Relaxed structures from a DFT study of the midpoint of the slip by 1/6[11-2] on (111) in a random fcc Al0.833Mg0.167 alloy

They can include metastable forms and reference structures, such as a clean host or a free molecule. Learned potentials proposed many of the starting structures, and made any amorphous part.

The alloy (Al60Mg12), relaxed in r2SCAN with the slip held at 50% of its length:
72
Lattice="8.6394 -4.988 0 0 9.9759 0 -0.72 0.4157 14.2033" pbc="T T T"
Al 5.087 -1.327 1.269
Al 2.167 -1.242 1.341
Mg 6.488 1.231 1.347
Al 0.691 1.278 1.343
Mg 3.561 1.305 1.264
Al 2.107 3.797 1.332
Al 5.047 3.809 1.269
Al 7.995 3.773 1.325
Al 3.56 6.23 1.262
Al 6.518 6.203 1.293
Al 7.932 -1.299 1.371
Al 0.718 6.225 1.376
Al 0.701 -0.384 3.647
Al 6.509 4.55 3.634
Mg 5.066 7.023 3.643
Al 7.954 -2.91 3.686
Mg 3.599 -0.397 3.67
Al 6.536 -0.415 3.707
Al 2.126 2.129 3.699
Al 5.023 2.133 3.684
Al 7.943 2.071 3.672
Al 3.58 4.545 3.654
Al 0.719 4.569 3.7
Al 2.154 7.016 3.663
Al 7.925 -4.517 6.021
Al 6.524 -2.078 6.017
Al 5.039 0.413 6.024
Al 7.933 0.363 6.043
Al 2.159 0.488 6.03
Al 0.729 2.922 6.035
Al 3.569 2.923 6.026
Mg 6.464 2.915 6.035
Al 2.175 5.363 6.022
Al 5.026 5.403 6.04
Mg 0.746 7.897 6.005
Al 3.637 7.86 6.018
Al 7.959 -1.258 8.397
Mg 5.094 -1.234 8.357
Al 0.714 1.274 8.378
Al 3.601 1.328 8.356
Al 6.512 1.26 8.403
Al 2.143 3.74 8.382
Al 7.89 3.744 8.419
Al 5.018 3.764 8.399
Al 0.703 6.175 8.393
Al 3.574 6.181 8.351
Al 6.525 6.202 8.352
Mg 2.139 8.728 8.393
Al 7.936 -2.88 10.736
Al 2.113 2.108 10.705
Al 5.04 2.095 10.692
Al 7.932 2.056 10.708
Al 3.582 4.534 10.72
Al 6.482 4.555 10.71
Al 2.13 6.985 10.731
Mg 5.053 7.035 10.733
Mg 3.559 -0.385 10.779
Al 6.538 -0.378 10.785
Al 0.714 4.553 10.761
Al 0.635 9.6 10.755
Al 3.585 2.905 13.005
Al 7.879 -4.486 13.093
Al 6.501 -2.055 13.125
Al 2.096 0.437 13.062
Al 4.982 0.386 13.104
Al 0.737 2.91 13.127
Mg 6.459 2.921 13.076
Al 2.18 5.339 13.074
Al 5.019 5.429 13.086
Mg 0.749 7.877 13.118
Al 3.623 7.852 13.1
Al 7.916 0.36 13.157

The alloy (Al60Mg12), relaxed in r2SCAN with the slip held at 50% of its length:
72
Lattice="8.6394 -4.988 0 0 9.9759 0 0 -0.8313 14.2171" pbc="T T T"
Al 7.266 -4.148 1.123
Al 5.813 -1.783 1.192
Al 2.824 -1.674 1.189
Al 1.443 0.844 1.217
Al 0.062 3.273 1.212
Al 2.86 3.358 1.234
Al 1.44 5.781 1.218
Al 4.244 5.851 1.154
Al 0.006 8.385 1.249
Mg 4.319 0.832 1.308
Mg 7.227 0.806 1.315
Al 5.727 3.471 1.272
Mg 4.288 -1.625 3.604
Al 7.261 -1.581 3.617
Al 0.005 0.874 3.623
Al 2.895 5.734 3.62
Mg 5.793 5.779 3.555
Al 1.402 8.373 3.639
Al 2.796 0.881 3.733
Al 1.454 3.312 3.68
Al 4.302 3.253 3.675
Al 7.234 3.267 3.66
Al 0.088 5.792 3.689
Al 5.754 0.859 3.788
Al 7.231 -3.315 5.963
Al 5.754 -0.85 5.999
Al 2.879 -0.762 6.021
Al 1.432 1.683 6.032
Al 0.009 4.1 6.029
Al 2.898 4.113 6.014
Al 5.75 4.159 6.017
Al 4.361 6.605 5.973
Mg 1.481 6.655 5.989
Al 0.002 9.212 5.996
Al 4.289 1.675 6.055
Mg 7.199 1.665 6.061
Mg 5.811 -2.49 8.334
Al 4.293 4.925 8.34
Al 7.235 4.955 8.332
Al 1.438 0.03 8.365
Al 7.221 0.013 8.401
Al 4.33 0.076 8.354
Al 0.033 2.477 8.375
Al 2.861 2.492 8.381
Al 5.742 2.519 8.404
Al 8.617 2.518 8.414
Al 1.418 4.934 8.373
Mg 2.872 7.481 8.38
Al 7.249 -1.634 10.748
Al 8.636 0.81 10.687
Al 0.02 0.852 10.712
Al 2.85 0.87 10.716
Al 5.746 0.858 10.709
Al 1.431 3.306 10.729
Al 4.297 3.284 10.729
Al 7.205 3.303 10.718
Al 2.848 5.736 10.717
Mg 5.764 5.782 10.72
Al 1.384 8.363 10.732
Mg 4.287 -1.627 10.78
Al 8.631 4.217 13.044
Al 7.223 -3.323 13.076
Al 5.761 -0.875 13.107
Al 2.853 -0.782 13.11
Al 1.45 1.66 13.084
Al 4.277 1.67 13.081
Mg 7.151 1.667 13.109
Al 0.015 4.084 13.079
Al 2.872 4.111 13.066
Al 5.722 4.168 13.083
Mg 1.437 6.644 13.071
Al 4.333 6.634 13.114

The alloy (Al60Mg12), relaxed in r2SCAN with the slip held at 50% of its length:
72
Lattice="8.6394 -4.988 0 0 9.9759 0 0.72 0.4157 14.2092" pbc="T T T"
Al 5.779 -1.71 1.215
Al 8.664 -1.696 1.213
Al 1.426 0.849 1.2
Mg 4.312 0.866 1.242
Al 2.85 3.34 1.198
Al 5.743 3.406 1.239
Al 8.661 3.368 1.217
Al 1.455 5.782 1.187
Al 4.296 5.809 1.185
Al 7.216 5.831 1.195
Al 2.88 8.295 1.217
Mg 7.227 0.829 1.25
Al 8.667 -3.314 3.549
Al 1.444 4.129 3.544
Al 4.279 4.096 3.549
Al 7.216 4.179 3.511
Al 2.849 6.545 3.455
Al 1.369 9.182 3.498
Al 7.278 -0.809 3.598
Al 2.837 1.695 3.623
Al 8.725 1.653 3.553
Mg 5.757 6.618 3.615
Mg 4.305 -0.811 3.675
Al 5.825 1.754 3.676
Mg 2.206 7.898 5.891
Al 7.941 -2.123 5.964
Al 6.436 0.378 5.996
Al 0.765 0.471 5.999
Mg 7.888 2.896 5.958
Al 2.163 2.954 6.01
Al 4.992 2.956 6.034
Al 0.684 5.323 5.973
Al 3.623 5.389 5.955
Al 5.123 -2.125 6.092
Al 3.607 0.553 6.084
Al 6.499 5.382 6.058
Al 7.971 -3.782 8.337
Al 2.127 6.191 8.326
Mg 3.573 -1.251 8.369
Mg 6.551 -1.237 8.353
Al 2.154 1.281 8.376
Al 5.052 1.331 8.354
Al 7.942 1.264 8.355
Al 0.761 3.731 8.36
Al 3.578 3.753 8.361
Al 6.465 3.752 8.38
Al 5.005 6.171 8.354
Al 0.69 8.726 8.362
Mg 6.485 -2.95 10.729
Al 2.092 -0.366 10.722
Al 7.972 -0.381 10.738
Al 0.733 2.105 10.711
Al 3.562 2.116 10.706
Al 6.477 2.09 10.677
Al 5.022 4.526 10.716
Al 7.933 4.548 10.693
Al 2.154 4.564 10.71
Al 3.565 6.985 10.703
Al 0.726 7.053 10.656
Mg 4.995 -0.388 10.77
Al 4.994 2.91 13.04
Al 0.741 5.338 13.048
Al 5.052 -2.102 13.13
Al 7.935 -2.071 13.089
Al 6.478 0.366 13.069
Al 0.695 0.481 13.061
Al 3.562 0.464 13.09
Al 2.155 2.915 13.066
Mg 7.881 2.909 13.055
Al 3.607 5.361 13.059
Al 6.452 5.405 13.091
Mg 2.172 7.898 13.056

The alloy (Al60Mg12), relaxed in r2SCAN with the slip held at 50% of its length:
72
Lattice="8.6394 -4.988 0 0 9.9759 0 -0.72 0.4157 14.2111" pbc="T T T"
Al 7.228 -4.16 1.184
Al 5.787 -1.717 1.16
Al 1.419 0.844 1.211
Mg 7.229 0.816 1.222
Mg 4.309 0.875 1.172
Al 0.022 3.282 1.209
Al 2.854 3.352 1.193
Al 5.745 3.422 1.234
Al 1.464 5.779 1.207
Al 4.297 5.818 1.183
Al 2.86 8.295 1.207
Al 0.015 8.362 1.243
Al 1.41 -0.794 3.541
Al 4.304 4.126 3.549
Al 0.024 6.644 3.546
Al 2.866 6.594 3.515
Mg 4.314 -0.821 3.551
Al 7.261 -0.83 3.59
Al 0.029 1.673 3.582
Al 2.832 1.704 3.565
Al 5.759 1.721 3.586
Al 1.436 4.143 3.55
Al 7.239 4.145 3.571
Mg 5.799 6.613 3.551
Al 5.794 0.027 5.87
Al 2.904 0.063 5.902
Al 1.433 2.495 5.926
Al 4.28 2.497 5.889
Al 0.039 4.929 5.911
Al 2.895 4.912 5.86
Al 5.74 5.006 5.929
Al 4.323 7.426 5.873
Mg 1.483 7.456 5.882
Al 7.195 -2.457 5.979
Al 0.003 0.077 5.971
Mg 7.198 2.509 5.97
Mg 2.116 -1.221 8.346
Mg 5.089 -1.25 8.266
Al 3.583 1.339 8.331
Al 2.163 3.748 8.327
Al 5.071 3.723 8.301
Al 3.576 6.157 8.268
Al 6.525 6.176 8.346
Al 7.978 -1.248 8.371
Al 6.486 1.238 8.403
Al 0.707 1.313 8.391
Al 7.91 3.762 8.408
Al 0.668 6.192 8.363
Al 7.935 -2.893 10.705
Al 0.652 -0.374 10.73
Mg 3.562 -0.384 10.738
Al 6.535 -0.403 10.717
Al 2.133 2.121 10.7
Al 5.027 2.103 10.664
Al 7.925 2.061 10.679
Al 3.583 4.534 10.676
Al 0.726 4.554 10.713
Al 6.474 4.554 10.691
Al 2.13 6.994 10.695
Mg 5.034 7.035 10.686
Al 7.946 0.343 13.039
Al 5.044 0.363 13.033
Al 3.55 2.93 13.023
Al 2.171 5.367 13.046
Al 7.9 -4.51 13.053
Al 6.496 -2.086 13.069
Al 2.118 0.467 13.064
Al 0.713 2.91 13.064
Mg 6.435 2.912 13.055
Al 5.012 5.415 13.074
Mg 0.728 7.89 13.065
Al 3.612 7.872 13.107

The alloy (Al60Mg12), relaxed in r2SCAN with the slip held at 50% of its length:
72
Lattice="8.6394 -4.988 0 0 9.9759 0 0 -0.8313 14.2129" pbc="T T T"
Al 5.785 -1.72 1.145
Al 7.215 -4.162 1.164
Al 2.875 -1.686 1.189
Mg 7.232 0.823 1.216
Al 1.418 0.852 1.19
Mg 4.31 0.876 1.176
Al 0.022 3.289 1.187
Al 2.854 3.353 1.18
Al 5.737 3.412 1.217
Al 1.47 5.788 1.2
Al 4.293 5.805 1.169
Al 0.02 8.363 1.219
Mg 5.785 -3.363 3.531
Al 1.42 -0.791 3.511
Al 0.032 1.677 3.544
Al 1.441 4.149 3.539
Al 4.302 4.126 3.549
Al 7.229 4.14 3.532
Al 0.027 6.638 3.536
Al 2.867 6.588 3.521
Mg 4.311 -0.822 3.558
Al 7.255 -0.823 3.574
Al 2.848 1.714 3.562
Al 5.755 1.709 3.585
Al 4.356 -2.52 5.908
Al 7.242 -2.491 5.89
Al 5.76 -0.013 5.929
Al 0.017 0.053 5.869
Al 2.887 0.069 5.911
Al 1.455 2.506 5.89
Al 4.294 2.508 5.912
Mg 7.184 2.509 5.932
Al 0.009 4.924 5.909
Al 2.879 4.942 5.878
Al 5.74 4.99 5.905
Mg 1.465 7.488 5.878
Al 7.286 -4.192 8.164
Al 1.448 0.885 8.214
Al 1.396 5.748 8.223
Al 4.255 5.775 8.182
Mg 5.823 -1.694 8.305
Mg 2.842 -1.643 8.297
Al 7.215 0.846 8.261
Al 4.336 0.903 8.259
Al 0.048 3.303 8.274
Al 2.872 3.32 8.269
Al 8.608 3.328 8.327
Al 5.74 3.376 8.311
Al 5.757 0.834 10.644
Al 0.009 5.803 10.638
Al 2.842 5.768 10.625
Mg 5.776 5.796 10.608
Al 0.018 0.858 10.658
Al 2.831 0.854 10.651
Al 1.453 3.318 10.703
Al 4.291 3.279 10.697
Al 7.192 3.295 10.712
Mg 4.269 -1.652 10.789
Al 7.282 -1.626 10.757
Al 1.356 8.363 10.752
Al 7.21 -3.324 13.044
Al 1.435 1.672 13.046
Al 4.272 1.663 13.003
Mg 7.157 1.657 13.039
Al 0.038 4.1 13.049
Al 2.892 4.12 13.034
Al 8.61 4.232 13.042
Mg 1.454 6.64 13.039
Al 5.758 -0.88 13.052
Al 2.828 -0.778 13.082
Al 5.732 4.168 13.053
Al 4.339 6.605 13.083

The alloy (Al60Mg12), relaxed in r2SCAN with the slip held at 50% of its length:
72
Lattice="8.6394 -4.988 0 0 9.9759 0 0.72 0.4157 14.2173" pbc="T T T"
Al 1.46 5.794 1.149
Al 5.807 -1.709 1.161
Al 8.663 -1.691 1.164
Mg 7.235 0.821 1.151
Al 1.417 0.855 1.193
Mg 4.317 0.869 1.166
Al 2.847 3.359 1.174
Al 5.746 3.398 1.209
Al 8.656 3.364 1.186
Al 4.283 5.799 1.197
Al 7.234 5.819 1.16
Al 2.845 8.291 1.206
Al 8.668 -3.303 3.534
Al 8.671 1.652 3.501
Al 4.306 4.115 3.544
Al 7.237 4.136 3.517
Al 1.444 4.158 3.526
Al 2.862 6.593 3.501
Mg 5.786 6.609 3.532
Al 1.407 9.188 3.509
Mg 4.303 -0.825 3.552
Al 7.259 -0.813 3.552
Al 2.843 1.71 3.552
Al 5.765 1.695 3.557
Al 7.237 -2.482 5.88
Al 8.651 -0.052 5.887
Al 5.759 -0.006 5.9
Al 2.882 0.07 5.909
Al 1.449 2.507 5.882
Al 4.294 2.492 5.885
Mg 7.191 2.495 5.892
Al 2.893 4.943 5.879
Al 5.744 4.984 5.91
Al 8.642 5.051 5.888
Al 4.352 7.447 5.895
Mg 1.47 7.49 5.855
Al 8.682 -1.681 8.233
Al 1.443 0.864 8.241
Al 2.873 3.304 8.223
Al 1.414 5.759 8.213
Al 4.297 5.761 8.212
Al 7.229 5.803 8.221
Mg 5.805 -1.651 8.265
Al 4.332 0.905 8.262
Al 7.225 0.851 8.268
Al 5.741 3.333 8.256
Al 8.605 3.347 8.252
Mg 2.865 8.321 8.283
Al 8.687 1.648 10.528
Al 7.159 4.182 10.538
Al 2.818 6.504 10.528
Al 8.653 -3.306 10.583
Al 7.304 -0.781 10.616
Al 2.86 1.681 10.625
Al 5.819 1.729 10.624
Al 1.446 4.104 10.554
Al 4.272 4.092 10.562
Al 1.304 9.189 10.585
Mg 5.731 6.632 10.687
Mg 4.301 -0.785 10.757
Al 7.904 -2.114 13.012
Al 6.422 0.334 12.981
Al 0.731 0.481 13.045
Al 2.145 2.937 13.037
Al 4.977 2.943 13.021
Mg 7.876 2.898 12.962
Al 0.723 5.315 12.951
Al 3.635 5.383 12.995
Mg 2.199 7.897 12.974
Al 3.545 0.509 13.123
Al 6.489 5.391 13.108
Al 5.077 -2.101 13.209
